Relaxed structures: R-3m Sb(0001) on F-43m BeS(110)

8 cells of Sb(0001) on 8 of BeS(110), with [5-4-10] along [3-3-2]; the film is strained by +4.3% and −1.2% in the plane and −2.1% along its normal. The learned potential PET-MAD placed the film on the substrate, for up to three pairs of terminations. DFT then relaxed up to 6 Å on each side of the interface, with the rest of the substrate held and the rest of the film rigid, and the same atoms of each slab alone.

The interface (Be88S88Sb64), relaxed in r2SCAN+rVV10:
240
Lattice="-10.3196 -4.8647 0 6.8798 -9.7294 0 0 0 48" pbc="T T F"
S -5.162 -11.004 7.416
S -1.722 -11.004 7.416
S 1.717 -11.004 7.416
S -8.602 -6.139 7.416
S -5.162 -6.139 7.416
S -1.722 -6.139 7.416
S 1.717 -6.139 7.416
S -1.722 -1.275 7.416
Be -3.442 -10.069 7.908
Be -0.002 -10.069 7.908
Be 3.438 -10.069 7.908
Be -6.882 -5.204 7.908
Be -3.442 -5.204 7.908
Be -0.002 -5.204 7.908
Be 3.438 -5.204 7.908
Be -0.002 -0.339 7.908
S -3.438 -13.374 9.224
Be -5.158 -12.16 9.166
Be -1.718 -12.16 9.166
S -6.878 -8.509 9.224
S -3.438 -8.509 9.224
S 0.002 -8.509 9.224
S 3.442 -8.509 9.224
Be -8.597 -7.295 9.166
Be -5.158 -7.295 9.166
Be -1.718 -7.295 9.166
Be 1.722 -7.295 9.166
S -6.878 -3.645 9.224
S -3.438 -3.645 9.224
S 0.002 -3.645 9.224
Be -5.158 -2.43 9.166
Be -1.718 -2.43 9.166
S -5.159 -10.953 10.922
S -1.719 -10.953 10.922
S 1.72 -10.953 10.922
S -8.599 -6.088 10.922
S -5.159 -6.088 10.922
S -1.72 -6.088 10.922
S 1.72 -6.088 10.922
S -1.719 -1.223 10.922
Be -3.439 -9.733 10.953
Be 0.001 -9.733 10.953
Be 3.441 -9.733 10.953
Be -6.879 -4.868 10.953
Be -3.439 -4.868 10.953
Be 0.001 -4.868 10.953
Be 3.441 -4.868 10.953
Be 0.001 -0.004 10.953
S -3.44 -13.378 12.646
Be -1.72 -12.162 12.646
S -6.88 -8.513 12.646
S -3.44 -8.513 12.646
S 0 -8.513 12.646
S 3.44 -8.513 12.646
Be -5.16 -7.297 12.646
Be -1.72 -7.297 12.646
Be 1.72 -7.297 12.646
Be 5.16 -7.297 12.646
S -6.88 -3.648 12.646
S -3.44 -3.648 12.646
S 0 -3.648 12.646
Be -5.16 -2.432 12.646
Be -1.72 -2.432 12.646
Be 1.72 -2.432 12.646
S -5.16 -10.946 14.366
S -1.72 -10.946 14.366
S 1.72 -10.946 14.366
Be -3.44 -9.729 14.366
Be 0 -9.729 14.366
Be 3.44 -9.729 14.366
S -8.6 -6.081 14.366
S -5.16 -6.081 14.366
S -1.72 -6.081 14.366
S 1.72 -6.081 14.366
Be -6.88 -4.865 14.366
Be -3.44 -4.865 14.366
Be 0 -4.865 14.366
Be 3.44 -4.865 14.366
S -1.72 -1.216 14.366
Be 0 0 14.366
S -3.44 -13.378 16.086
Be -1.72 -12.162 16.086
S -6.88 -8.513 16.086
S -3.44 -8.513 16.086
S 0 -8.513 16.086
S 3.44 -8.513 16.086
Be -5.16 -7.297 16.086
Be -1.72 -7.297 16.086
Be 1.72 -7.297 16.086
Be 5.16 -7.297 16.086
S -6.88 -3.648 16.086
S -3.44 -3.648 16.086
S 0 -3.648 16.086
Be -5.16 -2.432 16.086
Be -1.72 -2.432 16.086
Be 1.72 -2.432 16.086
S -5.16 -10.946 17.806
S -1.72 -10.946 17.806
S 1.72 -10.946 17.806
Be -3.44 -9.729 17.806
Be 0 -9.729 17.806
Be 3.44 -9.729 17.806
S -8.6 -6.081 17.806
S -5.16 -6.081 17.806
S -1.72 -6.081 17.806
S 1.72 -6.081 17.806
Be -6.88 -4.865 17.806
Be -3.44 -4.865 17.806
Be 0 -4.865 17.806
Be 3.44 -4.865 17.806
S -1.72 -1.216 17.806
Be 0 0 17.806
S -3.44 -13.378 19.526
Be -1.72 -12.162 19.526
S -6.88 -8.513 19.526
S -3.44 -8.513 19.526
S 0 -8.513 19.526
S 3.44 -8.513 19.526
Be -5.16 -7.297 19.526
Be -1.72 -7.297 19.526
Be 1.72 -7.297 19.526
Be 5.16 -7.297 19.526
S -6.88 -3.648 19.526
S -3.44 -3.648 19.526
S 0 -3.648 19.526
Be -5.16 -2.432 19.526
Be -1.72 -2.432 19.526
Be 1.72 -2.432 19.526
S -5.155 -10.95 21.25
S -1.718 -10.954 21.244
S 1.721 -10.954 21.235
Be -3.437 -9.73 21.232
Be 0.001 -9.731 21.225
Be 3.441 -9.73 21.226
S -8.604 -6.094 21.248
S -5.158 -6.093 21.245
S -1.72 -6.091 21.249
S 1.719 -6.085 21.245
Be -6.881 -4.878 21.224
Be -3.439 -4.873 21.227
Be -0.003 -4.869 21.226
Be 3.442 -4.868 21.23
S -1.723 -1.227 21.25
Be -0.003 -0.005 21.228
S 3.445 -8.485 22.949
S -3.44 -13.371 22.958
Be -1.711 -12.168 22.997
Be -5.151 -12.138 23.024
S -6.88 -8.508 22.957
S -3.434 -8.504 22.967
S 0.003 -8.495 22.953
Be -5.166 -7.295 23.009
Be -1.719 -7.285 23.02
Be 1.726 -7.275 23.012
S -6.882 -3.662 22.954
S -3.441 -3.657 22.965
S -0.008 -3.648 22.961
Be -5.161 -2.445 22.978
Be -1.729 -2.432 23.016
Be 1.713 -2.439 23.01
Be -3.414 -10.021 24.339
Be 0 -10.042 24.272
Be 3.435 -10.014 24.281
Be -6.901 -5.178 24.325
Be -3.451 -5.176 24.339
Be 0.001 -5.17 24.32
Be -0.005 -0.307 24.305
Be 3.457 -5.125 24.361
S -1.698 -11.018 24.734
S 1.723 -10.992 24.686
S -1.739 -1.243 24.744
S -5.14 -10.97 24.766
S -8.62 -6.154 24.756
S -5.181 -6.143 24.753
S -1.719 -6.131 24.774
S 1.737 -6.111 24.753
Sb -6.86 -8.627 27.893
Sb -8.114 -4.286 27.947
Sb -2.577 -9.757 28.02
Sb 4.712 -8.053 27.954
Sb 0.421 -6.857 28.046
Sb -3.799 -5.525 28.046
Sb -0.825 -2.608 27.986
Sb 1.754 -11.049 28.123
Sb -5.044 -10.434 29.418
Sb 6.626 -9.835 29.407
Sb -6.307 -6.165 29.409
Sb -0.746 -11.608 29.52
Sb 1.053 -4.372 29.457
Sb 2.318 -8.59 29.56
Sb -2.017 -7.357 29.567
Sb -3.242 -3.119 29.574
Sb -3.201 -12.197 31.748
Sb -4.497 -7.939 31.75
Sb -8.788 -6.725 31.747
Sb 4.118 -10.363 31.763
Sb -0.192 -9.147 31.764
Sb 2.822 -6.113 31.756
Sb -1.479 -4.89 31.763
Sb -5.784 -3.68 31.753
Sb 1.654 -10.95 33.235
Sb -2.646 -9.734 33.235
Sb -6.946 -8.518 33.235
Sb 4.664 -7.91 33.235
Sb 0.364 -6.693 33.235
Sb -3.936 -5.477 33.235
Sb -8.236 -4.261 33.235
Sb -0.926 -2.437 33.235
Sb -0.776 -11.568 35.446
Sb -5.076 -10.351 35.446
Sb 6.534 -9.743 35.446
Sb 2.234 -8.527 35.446
Sb -2.066 -7.311 35.446
Sb -6.366 -6.095 35.446
Sb 0.944 -4.271 35.446
Sb -3.356 -3.054 35.446
Sb -3.234 -12.148 36.904
Sb 4.075 -10.324 36.904
Sb -0.224 -9.108 36.904
Sb -4.524 -7.891 36.904
Sb -8.824 -6.675 36.904
Sb 2.785 -6.067 36.904
Sb -1.514 -4.851 36.904
Sb -5.814 -3.635 36.904
Sb 1.588 -10.874 39.203
Sb -2.711 -9.658 39.203
Sb -7.011 -8.441 39.203
Sb 4.598 -7.833 39.203
Sb 0.299 -6.617 39.203
Sb -4.001 -5.401 39.203
Sb -8.301 -4.185 39.203
Sb -0.991 -2.361 39.203
Sb -0.868 -11.458 40.671
Sb -5.168 -10.242 40.671
Sb 6.442 -9.634 40.671
Sb 2.142 -8.418 40.671
Sb -2.158 -7.202 40.671
Sb -6.458 -5.986 40.671
Sb 0.852 -4.161 40.671
Sb -3.448 -2.945 40.671

The strained slab of R-3m Sb(0001) alone (Sb64), relaxed in r2SCAN+rVV10:
64
Lattice="-10.3196 -4.8647 0 6.8798 -9.7294 0 0 0 25.92" pbc="T T F"
Sb 1.75 -11.047 6.611
Sb -2.55 -9.831 6.611
Sb -6.85 -8.615 6.611
Sb 4.76 -8.007 6.611
Sb 0.46 -6.791 6.611
Sb -3.84 -5.575 6.611
Sb -8.14 -4.359 6.611
Sb -0.83 -2.534 6.611
Sb -0.7 -11.637 8.106
Sb -5 -10.421 8.106
Sb 6.609 -9.813 8.106
Sb 2.31 -8.597 8.106
Sb -1.99 -7.381 8.106
Sb -6.29 -6.165 8.106
Sb 1.02 -4.34 8.106
Sb -3.28 -3.124 8.106
Sb -3.196 -12.19 10.382
Sb 4.113 -10.366 10.382
Sb -0.186 -9.149 10.382
Sb -4.486 -7.933 10.382
Sb -8.786 -6.717 10.382
Sb 2.823 -6.109 10.382
Sb -1.476 -4.893 10.382
Sb -5.776 -3.677 10.382
Sb 1.657 -10.946 11.858
Sb -2.643 -9.73 11.858
Sb -6.943 -8.514 11.858
Sb 4.667 -7.906 11.858
Sb 0.367 -6.69 11.858
Sb -3.933 -5.473 11.858
Sb -8.233 -4.257 11.858
Sb -0.923 -2.433 11.858
Sb -0.773 -11.564 14.069
Sb -5.073 -10.348 14.069
Sb 6.537 -9.74 14.069
Sb 2.237 -8.524 14.069
Sb -2.063 -7.307 14.069
Sb -6.363 -6.091 14.069
Sb 0.947 -4.267 14.069
Sb -3.353 -3.051 14.069
Sb -3.231 -12.144 15.527
Sb 4.079 -10.32 15.527
Sb -0.221 -9.104 15.527
Sb -4.521 -7.888 15.527
Sb -8.821 -6.672 15.527
Sb 2.788 -6.064 15.527
Sb -1.511 -4.847 15.527
Sb -5.811 -3.631 15.527
Sb 1.591 -10.87 17.826
Sb -2.708 -9.654 17.826
Sb -7.008 -8.438 17.826
Sb 4.601 -7.83 17.826
Sb 0.302 -6.613 17.826
Sb -3.998 -5.397 17.826
Sb -8.298 -4.181 17.826
Sb -0.988 -2.357 17.826
Sb -0.865 -11.455 19.294
Sb -5.165 -10.239 19.294
Sb 6.445 -9.63 19.294
Sb 2.145 -8.414 19.294
Sb -2.155 -7.198 19.294
Sb -6.455 -5.982 19.294
Sb 0.855 -4.158 19.294
Sb -3.445 -2.941 19.294
